Relaxed crystal structures

CaO (Cmcm), relaxed in HSE06:
{"group": "Cmcm", "cell": {"a": 3.483, "b": 21.014, "c": 4.764}, "sites": [["Ca", "4c", 0, 0.0532, 0.25], ["Ca", "4c", 0, 0.2108, 0.25], ["Ca", "4c", 0, 0.3726, 0.25], ["O", "4c", 0, 0.6273, 0.25], ["O", "4c", 0, 0.7887, 0.25], ["O", "4c", 0, 0.9459, 0.25]]}

CaO (P63/mmc), relaxed in HSE06:
{"group": "P6_3/mmc", "cell": {"a": 3.322, "c": 5.823}, "sites": [["Ca", "2a", 0, 0, 0], ["O", "2c", "1/3", "2/3", 0.25]]}

CaO (P63/mmc), relaxed in HSE06:
{"group": "P6_3/mmc", "cell": {"a": 3.373, "c": 22.489}, "sites": [["Ca", "4f", "1/3", "2/3", 0.0618], ["Ca", "4e", 0, 0, 0.1855], ["O", "2a", 0, 0, 0], ["O", "4f", "1/3", "2/3", 0.6236], ["O", "2c", "1/3", "2/3", 0.25]]}
